Relaxed surfaces of Ti3Te2 (I4/mmm)

Miller indices refer to the conventional cell with roughly a = 3.5 Å, c = 17.5 Å. A slab's termination, or an adsorbate's site, needn't be the most stable one. Unless it was free, the lattice is the bulk crystal's, which may come from another functional.

A (001) slab (4 Te and 6 Ti atoms), relaxed in r2SCAN+rVV10:
10
Lattice="3.5136 0 0 0 3.5136 0 0 0 29.2257" pbc="T T F"
Te 0 0 7.342
Ti 1.757 1.757 8.652
Ti 0 0 10.174
Ti 1.757 1.757 11.709
Te 0 0 13.009
Te 1.757 1.757 16.217
Ti 0 0 17.516
Ti 1.757 1.757 19.052
Ti 0 0 20.573
Te 1.757 1.757 21.884
